Relaxed crystal structures

BaNd2Sc2O7 (P42/mnm), relaxed in r2SCAN:
{"group": "P4_2/mnm", "cell": {"a": 5.804, "c": 20.346}, "sites": [["Ba", "4f", 0.2401, 0.2401, 0], ["Nd", "8j", 0.2255, 0.2255, 0.184], ["Sc", "8j", 0.2428, 0.2428, 0.3986], ["O", "4e", 0, 0, 0.094], ["O", "4e", 0, 0, 0.3715], ["O", "4g", 0.2845, 0.7155, 0], ["O", "8h", 0, 0.5, 0.1131], ["O", "8j", 0.3124, 0.3124, 0.2908]]}

Nd3Sc2Ga3O12 (Ia-3d), relaxed in r2SCAN:
{"group": "Ia-3d", "cell": {"a": 12.729}, "sites": [["Nd", "24c", 0.125, 0, 0.25], ["Sc", "16a", 0, 0, 0], ["Ga", "24d", 0.375, 0, 0.25], ["O", "96h", -0.0309, 0.0553, 0.153]]}

ScGa3O6 (R3), relaxed in r2SCAN:
{"group": "R3", "cell": {"a": 5.071, "c": 13.66}, "sites": [["Sc", "3a", 0, 0, 0.295], ["Ga", "3a", 0, 0, 0.0108], ["Ga", "3a", 0, 0, 0.5072], ["Ga", "3a", 0, 0, 0.8008], ["O", "9b", 0.0248, 0.3549, 0.0729], ["O", "9b", 0.6392, 0.9518, 0.5695]]}

Sc2Ga4O9 (P-3c1), relaxed in r2SCAN:
{"group": "P-3c1", "cell": {"a": 5.103, "c": 13.704}, "sites": [["Sc", "4d", "1/3", "2/3", 0.0273], ["Ga", "4d", "1/3", "2/3", 0.3116], ["Ga", "4c", 0, 0, 0.3513], ["O", "6f", 0.3068, 0, 0.25], ["O", "12g", 0.3577, 0.3154, 0.0873]]}

Lu3Sc2Ga3O12 (Ia-3d), relaxed in r2SCAN:
{"group": "Ia-3d", "cell": {"a": 12.371}, "sites": [["Lu", "24c", 0.125, 0, 0.25], ["Sc", "16a", 0, 0, 0], ["Ga", "24d", 0.375, 0, 0.25], ["O", "96h", -0.0272, 0.0603, 0.1553]]}

Ho3Sc2Ga3O12 (Ia-3d), relaxed in r2SCAN:
{"group": "Ia-3d", "cell": {"a": 12.43}, "sites": [["Ho", "24c", 0.125, 0, 0.25], ["Sc", "16a", 0, 0, 0], ["Ga", "24d", 0.375, 0, 0.25], ["O", "96h", -0.0278, 0.0595, 0.1549]]}

ScGa2AlO6 (Pna21), relaxed in r2SCAN:
{"group": "Pna2_1", "cell": {"a": 5.108, "b": 8.604, "c": 9.534}, "sites": [["Al", "4a", 0.6688, 0.8343, 0], ["Ga", "4a", 0.1654, 0.3492, 0.7744], ["Ga", "4a", 0.8474, 0.6503, 0.7028], ["Sc", "4a", 0.6458, 0.4665, 0.9898], ["O", "4a", 0.3435, 0.8331, 0.8954], ["O", "4a", 0.0169, 0.4804, 0.6265], ["O", "4a", 0.5169, 0.6764, 0.6368], ["O", "4a", 0.4976, 0.6767, 0.1051], ["O", "4a", 0.8308, 0.3221, 0.8559], ["O", "4a", 0.3043, 0.5076, 0.8913]]}

ScGa3O6 (Pna21), relaxed in r2SCAN:
{"group": "Pna2_1", "cell": {"a": 5.158, "b": 8.689, "c": 9.599}, "sites": [["Ga", "4a", 0.6786, 0.8378, 0], ["Ga", "4a", 0.1795, 0.3491, 0.771], ["Ga", "4a", 0.8436, 0.6518, 0.7014], ["Sc", "4a", 0.6587, 0.4603, 0.9879], ["O", "4a", 0.3453, 0.8383, 0.8927], ["O", "4a", 0.0191, 0.4851, 0.6286], ["O", "4a", 0.5155, 0.6772, 0.6353], ["O", "4a", 0.5181, 0.6737, 0.1116], ["O", "4a", 0.8465, 0.3211, 0.8549], ["O", "4a", 0.3231, 0.5032, 0.8887]]}

ScGa2AlO6 (Pna21), relaxed in PBE0:
{"group": "Pna2_1", "cell": {"a": 5.153, "b": 8.596, "c": 9.549}, "sites": [["Al", "4a", 0.6585, 0.8333, 0], ["Ga", "4a", 0.1413, 0.3485, 0.782], ["Ga", "4a", 0.8503, 0.651, 0.7013], ["Sc", "4a", 0.6331, 0.4731, 0.9929], ["O", "4a", 0.3355, 0.8343, 0.8937], ["O", "4a", 0.0238, 0.4796, 0.629], ["O", "4a", 0.5216, 0.6765, 0.6363], ["O", "4a", 0.4829, 0.6777, 0.1008], ["O", "4a", 0.8088, 0.3236, 0.8569], ["O", "4a", 0.2904, 0.5054, 0.8946]]}

ScGa3O6 (R3), relaxed in PBE0:
{"group": "R3", "cell": {"a": 5.067, "c": 13.651}, "sites": [["Sc", "3a", 0, 0, 0.295], ["Ga", "3a", 0, 0, 0.0102], ["Ga", "3a", 0, 0, 0.5071], ["Ga", "3a", 0, 0, 0.8002], ["O", "9b", 0.0251, 0.3552, 0.0721], ["O", "9b", 0.6389, 0.9522, 0.5688]]}

Sc2Ga5AlO12 (P21), relaxed in r2SCAN:
{"group": "P2_1", "cell": {"a": 8.639, "b": 9.561, "c": 5.159, "beta": 90.03}, "sites": [["Al", "2a", 0.8326, 0.0004, 0.6678], ["Ga", "2a", 0.6611, 0, 0.1705], ["Ga", "2a", 0.3439, 0.7692, 0.1645], ["Ga", "2a", 0.1478, 0.7818, 0.6588], ["Ga", "2a", 0.654, 0.7011, 0.8455], ["Ga", "2a", 0.8511, 0.7023, 0.3489], ["Sc", "2a", 0.4636, 0.9881, 0.6473], ["Sc", "2a", 0.0311, 0.9924, 0.1447], ["O", "2a", 0.8367, 0.8949, 0.3492], ["O", "2a", 0.6654, 0.8927, 0.8322], ["O", "2a", 0.4872, 0.628, 0.0218], ["O", "2a", 0.022, 0.6294, 0.5211], ["O", "2a", 0.6806, 0.6335, 0.5187], ["O", "2a", 0.827, 0.639, 0.019], ["O", "2a", 0.6744, 0.1076, 0.5113], ["O", "2a", 0.8222, 0.1072, -0.0117], ["O", "2a", 0.3196, 0.8538, 0.8315], ["O", "2a", 0.1749, 0.8585, 0.3265], ["O", "2a", 0.5002, 0.8871, 0.3105], ["O", "2a", 0.9919, 0.8954, 0.804]]}

ScGa3O6 (Pna21), relaxed in PBE0:
{"group": "Pna2_1", "cell": {"a": 5.227, "b": 8.67, "c": 9.596}, "sites": [["Ga", "4a", 0.6644, 0.8362, 0], ["Ga", "4a", 0.1457, 0.3467, 0.7801], ["Ga", "4a", 0.8489, 0.6525, 0.6994], ["Sc", "4a", 0.64, 0.469, 0.992], ["O", "4a", 0.3341, 0.8395, 0.8907], ["O", "4a", 0.0301, 0.4844, 0.6319], ["O", "4a", 0.5231, 0.6774, 0.6351], ["O", "4a", 0.4949, 0.676, 0.1071], ["O", "4a", 0.8162, 0.3233, 0.8563], ["O", "4a", 0.3028, 0.4991, 0.8933]]}

Dy3Sc2Ga3O12 (Ia-3d), relaxed in r2SCAN:
{"group": "Ia-3d", "cell": {"a": 12.464}, "sites": [["Dy", "24c", 0.125, 0, 0.25], ["Sc", "16a", 0, 0, 0], ["Ga", "24d", 0.375, 0, 0.25], ["O", "96h", -0.0282, 0.059, 0.1547]]}

Dy3Sc2Ga3O12 (P1), relaxed in r2SCAN:
{"group": "P1", "cell": {"a": 5.227, "b": 5.529, "c": 7.635, "alpha": 90.65, "beta": 90.4, "gamma": 90.09}, "sites": [["Sc", "1a", 0.982, 0.062, 0.25], ["Dy", "1a", 0.0308, 0.9331, 0.7342], ["Dy", "1a", 0.4882, 0.4259, 0.7382], ["Dy", "1a", 0.522, 0.5673, 0.2456], ["Sc", "1a", 0.0071, 0.496, -0.0061], ["Ga", "1a", 0.5046, -0.0006, -0.0047], ["Ga", "1a", 0.0093, 0.4933, 0.4883], ["Ga", "1a", 0.5057, -0.0016, 0.4876], ["O", "1a", 0.117, 0.4339, 0.2489], ["O", "1a", 0.8985, 0.538, 0.7312], ["O", "1a", 0.6227, 0.0329, 0.7376], ["O", "1a", 0.362, 0.9563, 0.2436], ["O", "1a", 0.6886, 0.2977, 0.0517], ["O", "1a", 0.3184, 0.6907, 0.5433], ["O", "1a", 0.2097, 0.1909, 0.9258], ["O", "1a", 0.8183, 0.8091, 0.4253], ["O", "1a", 0.328, 0.6968, 0.9347], ["O", "1a", 0.705, 0.2937, 0.4284], ["O", "1a", 0.814, 0.8202, 0.0644], ["O", "1a", 0.2059, 0.1949, 0.5498]]}

Dy3Sc2Ga3O12 (I41/acd), relaxed in r2SCAN:
{"group": "I4_1/acd", "origin": 2, "cell": {"a": 12.566, "c": 12.291}, "sites": [["Dy", "8b", 0, 0.25, 0.125], ["Dy", "16e", 0.1232, 0, 0.25], ["Ga", "16c", 0, 0, 0], ["Ga", "8a", 0, 0.25, 0.375], ["Sc", "16e", 0.374, 0, 0.25], ["O", "32g", -0.0234, 0.0597, 0.1478], ["O", "32g", 0.1478, -0.0199, 0.0549], ["O", "32g", 0.0543, 0.1496, -0.0308]]}
